Relaxed structures: amorphous Sb29Ge21Ag20Te30

A learned potential made each cell by melting and quenching, and DFT then relaxed it at 0 K.

A cell of the glass, with its volume free (Ag20Ge21Sb28Te30), relaxed in r2SCAN+rVV10:
99
Lattice="14.1826 0 0 0 14.1826 0 0 0 14.1826" pbc="T T T"
Sb 5.816 9.028 0.019
Te 7.764 3.135 0.424
Ag 4.927 3.728 0.418
Te 1.662 8.769 0.391
Ge 10.974 4.904 0.563
Te 12.965 6.581 0.631
Sb 8.604 5.684 1.484
Te 4.957 6.61 1.505
Ge 11.949 2.92 1.618
Ge 9.221 13.318 1.656
Ag 14.157 11.065 1.842
Sb 5.341 13.074 1.881
Te 9.719 8.821 2.001
Te 0.76 13.69 2.101
Ge 10.667 0.998 2.534
Sb 6.168 10.397 2.564
Te 4.461 2.81 2.919
Sb 1.732 3.704 3.012
Ag 3.294 0.321 3.153
Ag 9.105 11.258 3.188
Ag 13.469 6.727 3.409
Ge 13.12 3.947 3.58
Ge 12.757 14.177 3.555
Sb 2.063 6.481 3.827
Sb 3.471 9.999 3.77
Te 13.608 9.569 4.108
Sb 7.48 2.985 4.279
Sb 7.17 7.421 4.304
Sb 11.7 11.768 4.275
Ag 11.143 8.196 4.429
Te 7.232 13.005 4.459
Te 10.037 1.726 5.045
Ge 8.534 5.299 5.143
Te 11.185 5.484 5.065
Te 3.072 12.5 5.1
Sb 13.204 1.883 5.418
Sb 4.8 6.405 5.616
Te 1.962 2.11 5.683
Te 8.797 9.194 5.909
Te 0.698 6.267 6.35
Ag 1.176 9.716 6.359
Sb 4.034 9.09 6.46
Ag 7.927 0.489 6.566
Sb 5.757 2.472 6.563
Sb 5.396 12.866 6.662
Sb 11.618 11.624 7.185
Te 0.214 12.214 7.306
Ge 8.255 5.44 7.591
Ge 6.079 10.438 7.722
Sb 1.823 4.041 7.811
Sb 11.185 0.168 7.991
Ge 9.33 7.671 8.043
Te 11.951 7.748 8.043
Sb 5.651 4.977 8.07
Ag 2.16 7.919 8.307
Te 9.644 3.445 8.581
Te 13.409 3.17 8.659
Ge 7.387 1.983 8.859
Te 8.593 13.698 9.099
Ag 0.708 10.293 9.26
Te 3.133 1.451 9.496
Ag 1.838 13.029 9.521
Ag 12.083 5.487 9.576
Te 4.374 11.66 9.628
Te 4.81 7.887 9.993
Te 8.514 8.843 10.172
Ag 0.29 1.22 10.41
Sb 10.639 11.061 10.356
Te 1.292 6.004 10.465
Sb 12.774 9.14 10.619
Ge 2.876 9.666 10.57
Ag 5.598 2.126 10.666
Sb 12.146 13.685 10.691
Ag 2.184 3.228 11.392
Ag 4.124 13.881 11.433
Ag 13.588 3.868 11.5
Te 7.274 5.606 11.501
Ge 3.692 6.118 11.588
Ag 10.627 7.384 11.555
Ge 8.28 3.092 11.888
Sb 0.439 12.805 11.911
Ge 5.114 4.134 12.124
Te 10.753 4.58 12.108
Ag 13.391 6.748 12.07
Ge 10.829 0.951 12.572
Te 7.306 11.591 12.678
Ge 9.84 10.841 12.935
Ge 3.507 9.984 13.053
Ag 3.415 1.57 13.432
Sb 13.603 10.367 13.428
Sb 13.116 2.114 13.529
Sb 8.432 7.517 13.49
Ge 1.039 0.523 13.773
Te 3.503 12.572 13.766
Ge 2.995 6.502 13.939
Ge 11.172 8.764 13.922
Sb 2.045 3.997 14.127
Te 11.19 12.843 14.078
Sb 7.227 14.059 14.113

A cell of the glass, with its volume free (Ag20Ge21Sb30Te30), relaxed in r2SCAN+rVV10:
101
Lattice="14.1549 0 0 0 14.1549 0 0 0 14.1549" pbc="T T T"
Te 13.11 2.914 0.105
Ge 10.681 7.98 0.064
Sb 8.551 6.397 0.311
Te 9.427 12.304 0.369
Sb 5.083 11.661 0.57
Ag 9.084 2.116 0.826
Te 0.149 6.58 0.831
Sb 6.262 8.982 0.795
Sb 2.23 10.996 1.011
Ge 13.376 13.303 0.961
Ge 2.737 6.891 1.319
Sb 10.277 4.508 1.537
Ag 5.124 0.182 1.713
Te 5.774 4.699 1.699
Ag 13.238 10.865 1.694
Ge 3.148 4.5 1.814
Ag 7.311 12.347 2.104
Sb 12.299 8.301 2.245
Ge 10.853 11.708 2.565
Te 2.577 0.498 2.783
Ge 12.815 0.669 3.032
Te 9.464 9.375 2.962
Ag 12.281 5.612 3.116
Ag 6.731 7.307 3.066
Te 10.134 1.03 3.182
Te 2.583 8.492 3.499
Sb 2.779 11.933 3.739
Sb 6.331 1.96 3.767
Te 13.538 3.188 3.756
Te 9.117 5.728 3.926
Ag 0.648 6.52 3.988
Ge 0.097 11.542 3.986
Ag 9.256 12.845 4.278
Sb 2.48 4.303 4.442
Te 6.494 13.338 4.526
Ge 3.73 1.901 4.656
Te 5.096 5.561 4.934
Te 6.142 9.453 4.923
Ag 12.5 7.378 5.29
Te 13.304 13.619 5.338
Sb 9.898 3.435 5.746
Ge 3.998 7.941 5.83
Sb 10.294 9.018 5.798
Te 13.969 9.882 6.077
Ag 4.312 12.526 6.129
Ge 13.045 3.073 6.431
Sb 7.778 7.689 6.425
Sb 7.235 2.516 6.498
Te 9.369 11.539 6.693
Sb 1.047 6.917 6.892
Te 3.224 0.823 6.969
Ge 12.906 5.454 7.065
Ag 6.549 5.119 7.358
Ag 0.442 1.345 7.487
Ag 11.3 1.496 7.672
Ag 4.806 2.922 7.73
Ag 5.995 10.803 7.671
Ag 11.068 7.124 7.82
Ge 11.278 12.991 7.876
Te 2.865 4.927 8.047
Te 3.191 10.654 7.97
Ge 8.674 0.847 8.075
Te 9.287 5.017 8.128
Ge 13.118 11.294 8.201
Te 6.584 13.348 8.64
Te 7.352 8.806 9.084
Sb 5.277 6.817 9.252
Te 0.498 13.221 9.265
Ge 13.158 5.112 9.544
Sb 1.092 3.383 9.577
Ge 3.253 8.605 9.628
Sb 0.686 7.635 9.738
Ag 3.502 12.694 9.864
Sb 11.543 2.955 10.135
Sb 10.944 8.492 10.166
Ge 13.281 9.796 10.17
Sb 5.387 2.924 10.419
Te 10.272 12.378 10.389
Sb 8.027 1.771 10.585
Ge 7.738 13.252 11.096
Te 3.615 0.95 11.228
Ag 12.716 13.311 11.397
Sb 13.636 1.785 11.722
Ag 5.601 5.458 11.704
Ag 1.195 11.871 11.667
Te 8.499 5.51 11.759
Sb 5.448 11.478 11.894
Te 2.057 4.908 11.981
Sb 3.09 9.697 12.06
Ge 9.725 3.114 12.245
Te 11.955 6.651 12.15
Sb 7.3 9.265 12.227
Ge 0.186 8.008 12.618
Sb 10.131 10.123 12.673
Sb 13.229 10.54 12.957
Sb 4.363 7.428 13.38
Ge 5.307 3.43 13.471
Sb 11.557 0.545 13.604
Sb 2.658 2.839 13.795
Te 6.71 1.235 13.94
Te 1.699 13.473 13.91

A cell of the glass, with its volume free (Ag20Ge21Sb28Te30), relaxed in r2SCAN+rVV10:
99
Lattice="14.0849 0 0 0 14.0849 0 0 0 14.0849" pbc="T T T"
Ag 11.872 10.049 0.221
Sb 9.483 11.45 0.211
Te 7.126 4.722 0.486
Ge 9.782 0.033 0.669
Sb 3.239 9.455 0.957
Te 2.218 12.876 1.092
Ag 0.074 0.676 1.361
Ag 0.234 8.672 1.416
Ge 7.276 10.72 1.619
Ag 13.454 5.938 1.757
Ge 0.07 11.236 1.813
Te 7.567 0.841 1.871
Sb 4.78 5.423 1.963
Te 11.389 7.809 1.972
Sb 10.826 3.629 2.123
Ge 7.677 8.347 2.207
Sb 11.619 0.886 2.452
Ge 4.405 1.773 2.586
Ag 8.189 3.48 2.855
Te 1.764 2.278 3
Sb 1.747 5.173 3.115
Te 5.273 7.85 3.323
Sb 4.158 13.277 3.428
Sb 6.975 12.61 3.466
Te 10.515 11.382 3.674
Ag 5.563 3.633 3.998
Sb 13.056 4.022 3.957
Ge 2.742 10.781 4.131
Sb 0.597 12.437 4.201
Te 1.032 8.512 4.47
Sb 11.365 8.821 4.659
Sb 8.546 8.083 4.752
Sb 7.65 5.25 5.035
Ag 0.613 1.026 5.146
Ag 11.071 13.745 5.057
Ag 5.805 1.245 5.411
Sb 9.935 3.506 5.455
Ag 8.53 11.899 5.713
Te 12.024 5.767 5.9
Sb 2.114 4.869 5.966
Te 6.567 9.744 5.972
Te 8.456 0.839 6.133
Sb 3.25 7.504 6.307
Sb 13.104 11.735 6.417
Sb 4.562 3.483 6.631
Ge 4.411 13.486 6.592
Te 12.43 1.526 6.714
Te 3.555 10.97 6.718
Sb 13.568 8.934 6.953
Ag 13.838 3.959 7.216
Sb 5.86 5.933 7.305
Te 2.188 0.622 7.4
Te 10.036 11.433 8.097
Ag 7.23 11.332 8.305
Te 9.572 3.813 8.491
Te 9.981 7.531 8.607
Sb 0.771 12.522 8.624
Te 1.867 7.983 8.776
Ge 12.984 0.383 9.026
Sb 8.557 1.205 9.03
Ag 3.321 2.651 9.011
Te 5.731 13.56 8.969
Sb 12.562 6.483 9.4
Te 1.077 4.176 9.676
Te 6.287 9.059 9.71
Ag 4.243 6.856 9.885
Sb 6.724 5.451 10.035
Ag 3.622 9.786 10.04
Sb 10.686 13.456 9.954
Te 12.806 10.067 10.175
Ge 11.465 4.165 10.26
Ge 10.089 9.572 10.322
Ge 13.319 2.462 10.423
Te 5.583 2.939 10.625
Ge 4.085 12.278 10.652
Te 2.248 0.096 11.291
Ge 3.773 4.838 11.529
Sb 8.202 11.398 11.713
Ge 12.818 6.74 12.131
Ag 11.673 11.944 12.084
Ag 5.696 6.552 12.394
Ge 6.869 9.086 12.354
Sb 2.1 9.748 12.355
Sb 9.904 4.496 12.457
Te 9.256 1.465 12.553
Te 10.271 7.557 12.574
Ge 13.571 9.121 12.611
Ge 1.205 12.281 12.766
Te 5.643 12.808 12.839
Te 13.63 2.375 13.067
Ag 6.63 2.173 13.226
Ag 2.126 3.617 13.38
Ge 12.327 4.697 13.74
Te 1.369 6.304 13.665
Ge 5.524 10.42 13.944
Te 4.005 1.727 14.046
Ag 7.846 7.337 13.972
Ge 3.863 7.003 14.052
Ge 13.093 12.747 14.061

A cell of the glass, with its volume free (Ag20Ge21Sb30Te30), relaxed in r2SCAN+rVV10:
101
Lattice="14.2263 0 0 0 14.2263 0 0 0 14.2263" pbc="T T T"
Ag 6.943 11.292 0.026
Sb 10.001 5.472 0.313
Sb 4.141 10.817 0.519
Sb 10.62 11.871 0.832
Sb 1.84 4.554 1.274
Ag 8.394 9.431 1.533
Sb 4.612 3.947 1.679
Sb 12.158 9.404 1.665
Te 5.903 0.638 2.04
Te 1.643 8.105 2.003
Sb 8.709 0.988 2.13
Ge 4.247 8.694 2.132
Sb 0.227 11.159 2.065
Sb 5.901 6.533 2.247
Ge 5.567 12.265 2.331
Te 12.405 13.335 2.41
Te 12.693 3.147 2.604
Sb 8.358 3.866 2.579
Te 9.429 7.124 2.561
Te 1.937 0.18 2.968
Sb 8.153 11.754 3.04
Sb 12.631 6.696 3.556
Ag 3.949 2.023 3.749
Ge 10.54 3.458 4.093
Ag 3.552 12.538 4.116
Sb 2.414 4.472 4.206
Ag 8.664 9.396 4.442
Ag 10.772 11.915 4.371
Ge 4.398 9.32 4.537
Ge 0.204 3.064 4.597
Te 12.122 9.376 4.586
Sb 1.153 7.151 4.694
Sb 9.247 1.32 5.11
Sb 5.983 11.426 5.075
Ge 0.682 0.701 5.203
Te 2.063 10.409 5.163
Te 7.382 3.598 5.416
Te 4.864 6.886 5.367
Ge 11.171 5.399 5.562
Te 12.33 0.056 5.681
Te 5.187 0.707 5.958
Te 8.192 7.475 6.379
Te 13.278 4.202 6.708
Te 9.599 11.963 6.912
Ag 7.643 10.079 7.217
Sb 1.264 13.423 7.318
Ge 9.176 4.447 7.399
Sb 10.738 7.354 7.632
Te 2.671 3.712 7.763
Ag 2.175 9.934 7.928
Sb 12.579 1.707 8.015
Ge 6.506 1.967 8.004
Ag 5.064 6.342 8.011
Ge 3.712 14.058 7.972
Te 5.033 10.167 8.106
Sb 9.63 1.803 8.183
Te 0.831 7.532 8.27
Sb 10.631 10.197 8.813
Sb 13.418 10.761 8.823
Ag 1.084 1.579 8.869
Te 7.246 13.753 9.146
Ag 7.49 7.658 9.235
Te 7.036 4.883 9.306
Ge 2.845 6.073 9.275
Sb 4.119 2.028 9.517
Ge 4.815 12.469 9.542
Ag 9.84 6.064 9.977
Ag 4.635 8.166 10.061
Sb 13.697 4.006 10.31
Ge 13.533 8.458 10.346
Sb 12.206 12.884 10.366
Ag 9.399 12.089 10.576
Te 7.505 9.923 10.782
Te 2.736 10.808 10.801
Ge 12.235 6.314 10.897
Sb 9.328 2.955 11.033
Ag 4.968 4.705 11.211
Te 0.251 0.303 11.266
Ge 7.15 1.117 11.471
Sb 1.93 4.896 11.519
Ag 5.769 12.768 12.059
Ag 3.312 2.518 12.248
Ag 5.181 9.973 12.33
Sb 8.63 6.758 12.44
Sb 0.991 9.044 12.356
Ge 1.813 12.762 12.419
Te 11.348 9.318 12.489
Te 4.364 7.269 12.707
Ge 12.186 11.79 12.841
Ge 13.161 3.398 12.852
Te 8.46 13.376 12.898
Te 11.116 1.701 12.986
Ge 8.684 9.337 13.133
Sb 6.026 3.375 13.42
Te 3.775 14.121 13.415
Ge 0.234 11.297 13.632
Te 12.797 5.954 13.663
Ag 1.603 6.664 13.657
Ge 6.426 6.047 13.792
Ag 8.722 2.842 13.969
Te 0.956 2.19 14.104

A cell of the glass, with its volume free (Ag20Ge21Sb28Te30), relaxed in r2SCAN+rVV10:
99
Lattice="14.1758 0 0 0 14.1758 0 0 0 14.1758" pbc="T T T"
Ag 7.224 4.835 0.003
Te 7.703 7.84 0.094
Ge 11.385 9.712 0.077
Te 6.433 11.625 0.17
Te 13.968 1.364 0.365
Te 10.018 4.709 0.353
Ge 12.925 5.508 0.373
Ag 5.167 6.593 0.402
Sb 10.06 1.888 0.813
Ge 3.165 8.144 0.971
Sb 7.206 2.069 1.448
Te 2.928 4.194 1.603
Ge 0.753 11.164 1.597
Te 10.566 11.966 1.553
Sb 0.652 7.175 1.652
Sb 4.176 0.666 1.828
Sb 10.278 7.774 1.774
Ge 13.272 9.331 1.767
Ge 3.069 10.383 2.114
Sb 6.848 9.679 2.194
Ag 5.66 4.173 2.416
Sb 1.598 1.716 2.504
Te 12.965 4.369 3.029
Te 14 13.165 3.007
Ag 4.181 6.609 3.108
Ge 3.964 12.535 3.165
Sb 9.488 10.071 3.326
Sb 11.445 1.983 3.443
Te 7.036 6.304 3.52
Ge 7.057 0.792 3.801
Ag 11.79 6.65 4.04
Te 6.488 12.332 3.987
Te 12.804 9.225 4.407
Ag 5.619 8.576 4.618
Te 2.943 9.401 4.644
Ag 0.723 7.389 4.66
Ag 0.753 3.087 4.829
Sb 9.56 3.559 4.861
Te 10.4 13.239 5.036
Te 4.957 1.731 5.06
Ag 6.437 4.076 5.167
Te 2.618 5.398 5.179
Ge 0.082 11.75 5.291
Ge 2.66 11.98 5.298
Sb 8.641 1.061 5.915
Ag 7.534 6.587 6.291
Ag 8.377 11.941 6.42
Te 10.345 6.597 6.585
Te 7.284 9.418 6.701
Te 1.619 1.155 6.82
Ag 6.109 13.832 6.769
Te 13.594 4.42 7.002
Ge 13.787 13.588 6.979
Ge 10.993 3.983 7.263
Ge 3.809 5.661 7.523
Te 4.126 12.04 7.599
Sb 10.869 10.623 7.844
Te 6.231 4.768 7.881
Te 11.73 0.56 8.133
Sb 14.124 8.072 8.188
Ge 5.521 9.914 8.557
Ge 0.449 2.68 8.705
Ge 4.135 7.822 8.748
Ge 7.996 13.388 8.74
Ge 10.545 8.101 8.804
Te 0.717 11.986 8.841
Sb 2.595 4.17 9.439
Sb 4.386 1.903 9.508
Te 8.706 1.709 9.581
Sb 12.906 10.205 9.794
Sb 10.822 4.615 9.947
Ge 12.427 6.803 9.908
Ge 9.505 11.721 9.902
Te 1.992 8.59 10.029
Ag 3.273 13.237 10.012
Ge 13.336 1.016 10.199
Te 8.334 7.61 10.192
Sb 6.032 13.275 10.512
Te 5.172 6.726 10.965
Sb 6.573 2.952 11.169
Ag 0.824 13.525 11.24
Sb 5.806 10.553 11.342
Sb 11.93 2.717 11.68
Sb 2.605 1.412 11.765
Sb 8.619 9.992 11.767
Te 11.1 12.703 11.761
Ag 9.086 5.57 12.019
Sb 2.688 5.726 11.972
Ag 9.708 0.92 12.174
Te 12.966 7.438 12.409
Ag 3.05 11.233 12.386
Ag 4.21 8.673 12.813
Sb 6.846 0.61 12.874
Sb 0.11 3.737 13.024
Ag 1.324 8.613 13.171
Te 0.393 11.402 13.157
Sb 4.092 13.715 13.346
Sb 4.497 4.013 13.412
Ag 8.902 12.597 13.563

A cell of the glass, with its volume free (Ag20Ge21Sb30Te30), relaxed in r2SCAN+rVV10:
101
Lattice="14.2582 0 0 0 14.2582 0 0 0 14.2582" pbc="T T T"
Sb 0.634 13.758 0.214
Ag 8.725 1.509 0.425
Ge 1.252 5.864 0.35
Ag 12.662 9.533 0.429
Ag 13.163 6.857 0.465
Te 8.778 12.878 0.519
Ge 1 3.355 0.635
Ag 5.569 0.418 0.747
Ge 5.404 3.89 0.671
Sb 12.592 12.216 0.706
Sb 3.377 2.222 1.267
Sb 5.692 6.419 1.433
Te 3.012 7.093 2.027
Ag 8.569 8.709 2.04
Te 6.075 9.831 1.989
Sb 11.205 7.99 2.235
Ag 6.405 12.469 2.331
Te 13.65 2.286 2.452
Te 2.932 11.336 2.65
Ge 11.841 5.295 2.701
Te 9.305 2.974 2.771
Ge 6.682 3.274 2.795
Ag 8.728 0.073 2.934
Sb 1.598 13.906 2.963
Sb 11.482 13.428 3.052
Te 5.98 0.632 3.57
Te 0.058 6.112 3.701
Sb 9.845 11.145 3.717
Sb 0.003 10.015 3.821
Te 3.185 3.342 4.114
Te 6.237 5.546 4.335
Ge 8.055 7.586 4.296
Ge 0.542 3.517 4.546
Ag 4.261 9.496 4.509
Ag 4.593 12.444 4.605
Sb 13.793 12.725 4.647
Sb 11.666 9.174 4.829
Ag 8.593 1.731 5.241
Sb 11.288 5.191 5.43
Te 2.848 7.375 5.767
Te 6.659 9.239 5.926
Ge 9.364 12.691 5.895
Ge 9.222 6.63 6.238
Sb 6.695 12.591 6.365
Sb 3.122 1.643 6.474
Sb 13.473 6.74 6.537
Sb 1.03 9.481 6.485
Te 12.044 1.138 6.583
Ge 10.238 3.12 6.744
Te 2.855 11.728 6.741
Ag 1.147 13.917 6.68
Ag 0.313 2.307 6.846
Sb 7.231 5.004 7.11
Te 7.037 0.962 7.407
Ge 9.804 11.004 7.666
Ge 6.078 7.364 7.776
Te 12.472 11.248 7.76
Ge 9.706 8.432 7.886
Sb 3.224 4.056 7.96
Te 0.383 4.686 8.52
Sb 3.545 7.341 8.535
Ag 3.494 10.012 8.811
Ge 11.187 0.388 8.953
Sb 6.096 11.444 8.966
Sb 10.778 4.269 9.142
Te 11.872 7.462 9.106
Ge 8.739 0.231 9.391
Te 0.611 14.136 9.565
Te 7.735 8.148 9.714
Ag 3.963 2.23 9.807
Ag 8.405 2.772 9.756
Ag 8.299 5.468 9.976
Sb 8.723 11.88 10.012
Ge 12.547 12.805 10.04
Sb 4.754 13.766 10.173
Ag 12.425 10.044 10.273
Ge 11.974 2.241 10.362
Ge 0.201 2.459 10.455
Sb 2.487 11.987 10.63
Te 0.624 8.957 10.908
Te 6.181 3.873 10.99
Ag 0.331 6.136 11.066
Te 4.57 9.728 11.545
Sb 10.418 6.505 11.757
Ag 8.42 1.078 11.918
Te 2.803 5.697 12.447
Te 3.187 1.814 12.482
Te 10.786 9.374 12.53
Te 6.309 13.575 12.602
Te 12.557 5.013 12.728
Sb 10.909 12.957 12.758
Te 11.178 1.595 12.889
Ge 0.611 1.889 12.911
Sb 6.463 7.239 12.957
Ge 7.291 3.275 13.354
Ge 3.435 8.107 13.517
Sb 1.008 9.404 13.629
Sb 2.618 11.886 13.558
Sb 7.96 9.644 13.714
Ag 5.47 11.177 13.829
Te 8.629 5.641 14.021
